Relaxed structures from a DFT study of N2 adsorbed on hydroxylated bixbyite Y2O3(111), with 3.1 bridging OH per nm²

They can include metastable forms and reference structures, such as a clean host or a free molecule. Learned potentials proposed many of the starting structures, and made any amorphous part.

A slab (H12N2O78Y48), relaxed in r2SCAN+rVV10 with the first 49 atoms held:
140
Lattice="14.9658 0 0 -7.4829 12.9608 0 0 0 28" pbc="T T F"
H -1.825 3.313 5.002
H 5.525 9.718 5.001
H -3.696 12.884 5
H 0.259 6.599 5.153
H -1.896 9.438 5.152
H 1.629 9.884 5.155
O -1.912 3.443 5.949
O 5.454 9.578 5.948
O -3.539 12.895 5.947
O 0.044 6.606 6.089
O -1.782 9.615 6.089
O 1.737 9.692 6.09
O 3.625 6.319 6.573
O -3.821 6.657 6.573
O 0.195 12.936 6.573
O 10.947 0.073 6.771
O 9.253 3.142 6.771
O 2.075 3.438 6.77
O 5.58 3.372 6.772
O 7.615 6.438 6.772
O 9.425 9.44 6.77
Y -1.958 5.545 7.085
Y 3.656 8.487 7.086
Y -1.699 11.879 7.085
Y 3.739 2.058 7.239
Y 7.326 2.067 7.162
Y 11.31 2.204 7.24
Y 9.509 5.306 7.162
Y 5.612 5.577 7.162
Y 7.397 8.688 7.24
Y 1.765 5.472 7.426
Y -0.001 8.637 7.362
Y -3.624 8.691 7.426
Y 1.857 11.748 7.427
Y 0.221 2.395 7.503
Y -5.519 11.567 7.505
Y 5.295 11.95 7.504
O 1.839 0.818 7.775
O 13.335 1.179 7.775
O 7.274 10.954 7.776
O 5.481 0.798 8.087
O 11.531 4.343 8.086
O -0.264 4.528 8.118
O 5.435 7.81 8.087
O 3.69 10.464 8.118
O -3.429 10.92 8.118
O -1.657 7.545 8.301
O 1.773 7.75 8.301
O -0.12 10.617 8.302
O 7.571 2.314 9.308
O 5.701 5.242 9.309
O 9.172 5.395 9.308
O 11.026 1.926 9.477
O 3.64 2.444 9.478
O 7.78 8.581 9.478
O 2.044 5.157 9.643
O -4.039 8.607 9.644
O 1.992 12.15 9.643
O 0.229 2.147 9.733
O -5.735 11.683 9.735
O 5.506 12.081 9.733
Y 2.101 0.944 10.112
Y 13.093 1.343 10.111
Y 7.253 10.663 10.112
Y 5.615 1.343 10.188
Y 10.992 4.189 10.188
Y 5.837 7.421 10.189
Y 0.004 4.32 10.323
Y -3.738 10.789 10.327
Y 3.736 10.801 10.322
Y 7.482 4.317 10.36
Y 9.13 1.216 10.486
Y 3.971 4.442 10.488
Y 1.874 7.293 10.536
Y 9.345 7.294 10.486
Y -2.105 7.686 10.536
Y 0.224 10.936 10.535
O -0.225 6.485 10.91
O 1.977 9.519 10.908
O -1.749 9.905 10.908
O 4.026 0.022 11.011
O 12.93 3.47 11.009
O 5.491 9.459 11.009
O 7.185 0.064 11.187
O 11.315 6.188 11.188
O 3.941 6.704 11.19
O 5.784 3.23 11.393
O 9.273 3.391 11.393
O 7.387 6.331 11.393
O 13.182 0.865 12.35
O 1.643 1.105 12.35
O 7.621 10.98 12.35
O 0.272 4.12 12.531
O -4.044 10.657 12.537
O 3.775 11.134 12.53
O 9.534 0.827 12.586
O 3.433 4.286 12.586
O 9.476 7.838 12.583
O 0.203 10.656 12.845
O 1.635 7.467 12.859
O -1.843 7.801 12.853
Y -0.21 6.239 13.146
Y 2.182 9.661 13.144
Y -1.761 3.156 13.216
Y 5.627 9.854 13.216
Y -1.966 10.012 13.16
Y -3.866 12.9 13.217
Y 7.483 12.957 13.287
Y 3.651 6.431 13.425
Y -3.742 6.576 13.424
Y 0.085 12.91 13.419
Y 9.355 3.052 13.544
Y 5.449 3.33 13.544
Y 7.641 6.572 13.543
Y 11.319 0.145 13.572
Y 1.951 3.081 13.572
Y 9.178 9.722 13.573
O 7.347 2.193 13.924
O -2.067 5.194 13.877
O 9.388 5.263 13.924
O 5.706 5.499 13.925
O 4.012 8.572 13.874
O -1.946 12.149 13.882
O 3.811 1.967 14.096
O 11.353 2.311 14.098
O 7.282 8.672 14.096
O -0.049 2.03 14.563
O 5.744 11.9 14.563
O -5.699 11.982 14.563
O 1.881 5.213 14.701
O -3.932 8.7 14.709
O 2.02 11.969 14.703
H -0.282 2.041 15.495
H 5.852 11.691 15.495
H -5.575 12.179 15.496
N -0.74 9.621 15.599
H 1.797 5.336 15.65
H -3.775 8.712 15.657
H 1.975 11.85 15.655
N -0.099 9.617 16.485

A slab (H12N2O78Y48), relaxed in r2SCAN+rVV10 with the first 49 atoms held:
140
Lattice="14.9658 0 0 -7.4829 12.9608 0 0 0 28" pbc="T T F"
H -1.825 3.313 5.002
H 5.525 9.718 5.001
H -3.696 12.884 5
H 0.259 6.599 5.153
H -1.896 9.438 5.152
H 1.629 9.884 5.155
O -1.912 3.443 5.949
O 5.454 9.578 5.948
O -3.539 12.895 5.947
O 0.044 6.606 6.089
O -1.782 9.615 6.089
O 1.737 9.692 6.09
O 3.625 6.319 6.573
O -3.821 6.657 6.573
O 0.195 12.936 6.573
O 10.947 0.073 6.771
O 9.253 3.142 6.771
O 2.075 3.438 6.77
O 5.58 3.372 6.772
O 7.615 6.438 6.772
O 9.425 9.44 6.77
Y -1.958 5.545 7.085
Y 3.656 8.487 7.086
Y -1.699 11.879 7.085
Y 3.739 2.058 7.239
Y 7.326 2.067 7.162
Y 11.31 2.204 7.24
Y 9.509 5.306 7.162
Y 5.612 5.577 7.162
Y 7.397 8.688 7.24
Y 1.765 5.472 7.426
Y -0.001 8.637 7.362
Y -3.624 8.691 7.426
Y 1.857 11.748 7.427
Y 0.221 2.395 7.503
Y -5.519 11.567 7.505
Y 5.295 11.95 7.504
O 1.839 0.818 7.775
O 13.335 1.179 7.775
O 7.274 10.954 7.776
O 5.481 0.798 8.087
O 11.531 4.343 8.086
O -0.264 4.528 8.118
O 5.435 7.81 8.087
O 3.69 10.464 8.118
O -3.429 10.92 8.118
O -1.657 7.545 8.301
O 1.773 7.75 8.301
O -0.12 10.617 8.302
O 7.571 2.313 9.308
O 5.702 5.242 9.308
O 9.173 5.395 9.308
O 11.026 1.926 9.478
O 3.641 2.444 9.478
O 7.78 8.581 9.478
O 2.045 5.157 9.643
O -4.038 8.606 9.643
O 1.99 12.149 9.644
O 0.229 2.148 9.733
O -5.736 11.684 9.734
O 5.505 12.081 9.733
Y 2.101 0.945 10.112
Y 13.094 1.343 10.111
Y 7.253 10.663 10.112
Y 5.616 1.342 10.189
Y 10.992 4.188 10.189
Y 5.838 7.42 10.189
Y 0.005 4.32 10.323
Y -3.742 10.791 10.324
Y 3.734 10.8 10.323
Y 7.482 4.316 10.359
Y 9.13 1.214 10.488
Y 3.972 4.442 10.488
Y 1.876 7.293 10.536
Y 9.346 7.294 10.487
Y -2.104 7.684 10.536
Y 0.225 10.935 10.536
O -0.224 6.486 10.91
O 1.974 9.519 10.91
O -1.753 9.907 10.91
O 4.025 0.022 11.009
O 12.931 3.47 11.008
O 5.491 9.459 11.008
O 7.185 0.059 11.189
O 11.318 6.189 11.189
O 3.943 6.704 11.189
O 5.785 3.23 11.394
O 9.273 3.39 11.393
O 7.389 6.33 11.392
O 13.184 0.865 12.349
O 7.621 10.978 12.35
O 1.642 1.106 12.35
O 0.273 4.121 12.53
O -4.05 10.658 12.531
O 3.773 11.131 12.528
O 9.533 0.826 12.587
O 3.435 4.287 12.586
O 9.478 7.838 12.586
O 1.639 7.465 12.855
O -1.837 7.804 12.856
O 0.195 10.644 12.855
Y -0.206 6.239 13.148
Y 2.179 9.659 13.148
Y -1.975 10.015 13.147
Y -1.76 3.155 13.215
Y 5.626 9.858 13.212
Y -3.868 12.903 13.216
Y 7.481 12.957 13.29
Y 3.652 6.431 13.423
Y -3.739 6.576 13.424
Y 0.084 12.904 13.424
Y 9.355 3.05 13.544
Y 5.45 3.33 13.545
Y 7.644 6.57 13.542
Y 11.32 0.144 13.573
Y 1.951 3.082 13.572
Y 9.177 9.724 13.572
O 7.347 2.191 13.925
O -2.065 5.195 13.874
O 9.391 5.263 13.924
O 5.708 5.5 13.927
O 4.014 8.572 13.88
O -1.95 12.146 13.875
O 3.811 1.968 14.095
O 11.354 2.312 14.095
O 7.281 8.67 14.1
O -0.048 2.032 14.561
O 5.745 11.905 14.555
O -5.697 11.98 14.562
O 1.88 5.214 14.699
O -3.91 8.718 14.7
O 2.027 11.972 14.698
H -0.283 2.037 15.493
H 5.826 11.642 15.475
H -5.577 12.175 15.495
H 1.796 5.338 15.648
H -3.756 8.73 15.649
H 1.962 11.839 15.648
N 5.469 9.361 16.654
N 5.323 8.37 17.09

A slab (H12N2O78Y48), relaxed in r2SCAN+rVV10 with the first 49 atoms held:
140
Lattice="14.9658 0 0 -7.4829 12.9608 0 0 0 28" pbc="T T F"
H -1.825 3.313 5.002
H 5.525 9.718 5.001
H -3.696 12.884 5
H 0.259 6.599 5.153
H -1.896 9.438 5.152
H 1.629 9.884 5.155
O -1.912 3.443 5.949
O 5.454 9.578 5.948
O -3.539 12.895 5.947
O 0.044 6.606 6.089
O -1.782 9.615 6.089
O 1.737 9.692 6.09
O 3.625 6.319 6.573
O -3.821 6.657 6.573
O 0.195 12.936 6.573
O 10.947 0.073 6.771
O 9.253 3.142 6.771
O 2.075 3.438 6.77
O 5.58 3.372 6.772
O 7.615 6.438 6.772
O 9.425 9.44 6.77
Y -1.958 5.545 7.085
Y 3.656 8.487 7.086
Y -1.699 11.879 7.085
Y 3.739 2.058 7.239
Y 7.326 2.067 7.162
Y 11.31 2.204 7.24
Y 9.509 5.306 7.162
Y 5.612 5.577 7.162
Y 7.397 8.688 7.24
Y 1.765 5.472 7.426
Y -0.001 8.637 7.362
Y -3.624 8.691 7.426
Y 1.857 11.748 7.427
Y 0.221 2.395 7.503
Y -5.519 11.567 7.505
Y 5.295 11.95 7.504
O 1.839 0.818 7.775
O 13.335 1.179 7.775
O 7.274 10.954 7.776
O 5.481 0.798 8.087
O 11.531 4.343 8.086
O -0.264 4.528 8.118
O 5.435 7.81 8.087
O 3.69 10.464 8.118
O -3.429 10.92 8.118
O -1.657 7.545 8.301
O 1.773 7.75 8.301
O -0.12 10.617 8.302
O 7.572 2.312 9.309
O 5.703 5.242 9.308
O 9.173 5.396 9.308
O 11.025 1.926 9.478
O 3.64 2.443 9.477
O 7.781 8.581 9.478
O 2.045 5.157 9.643
O -4.037 8.607 9.643
O 1.991 12.149 9.645
O 0.229 2.147 9.732
O -5.736 11.684 9.734
O 5.505 12.08 9.733
Y 2.101 0.945 10.111
Y 13.093 1.342 10.11
Y 7.253 10.663 10.112
Y 5.617 1.341 10.189
Y 10.99 4.187 10.19
Y 5.839 7.42 10.189
Y 0.005 4.32 10.322
Y -3.742 10.791 10.323
Y 3.735 10.8 10.323
Y 7.485 4.315 10.363
Y 9.13 1.217 10.492
Y 3.973 4.441 10.486
Y 1.876 7.291 10.535
Y 9.346 7.295 10.486
Y -2.103 7.684 10.535
Y 0.226 10.935 10.536
O -0.224 6.485 10.91
O 1.975 9.518 10.91
O -1.752 9.907 10.911
O 4.025 0.022 11.009
O 12.931 3.47 11.007
O 5.491 9.458 11.009
O 7.186 0.058 11.189
O 11.318 6.189 11.188
O 3.944 6.702 11.189
O 5.782 3.23 11.39
O 9.273 3.392 11.397
O 7.389 6.331 11.393
O 13.185 0.863 12.347
O 1.642 1.106 12.349
O 7.622 10.979 12.35
O 0.273 4.121 12.53
O -4.049 10.659 12.53
O 3.773 11.13 12.531
O 9.533 0.827 12.591
O 3.434 4.285 12.585
O 9.479 7.839 12.585
O 1.639 7.462 12.855
O -1.836 7.803 12.855
O 0.197 10.642 12.857
Y -0.207 6.238 13.147
Y 2.179 9.654 13.145
Y -1.975 10.014 13.148
Y -1.758 3.155 13.212
Y 5.627 9.852 13.216
Y -3.868 12.902 13.216
Y 7.483 12.957 13.286
Y 3.653 6.429 13.424
Y -3.738 6.577 13.422
Y 0.082 12.904 13.425
Y 5.447 3.328 13.541
Y 7.643 6.572 13.542
Y 11.319 0.143 13.571
Y 9.352 3.046 13.563
Y 1.951 3.081 13.572
Y 9.178 9.724 13.572
O 7.336 2.184 13.915
O -2.066 5.193 13.877
O 9.393 5.268 13.928
O 5.71 5.496 13.927
O 4.013 8.569 13.875
O -1.951 12.144 13.877
O 3.808 1.966 14.097
O 11.363 2.308 14.095
O 7.283 8.671 14.097
O -0.048 2.03 14.562
O 5.745 11.898 14.562
O -5.698 11.981 14.563
O 1.882 5.212 14.7
O -3.907 8.72 14.699
O 2.024 11.993 14.708
H -0.281 2.04 15.493
H 5.854 11.69 15.494
H -5.572 12.179 15.494
H 1.796 5.337 15.649
H -3.753 8.733 15.648
H 1.959 11.842 15.654
N 9.391 3.201 16.316
N 9.534 3.361 17.387
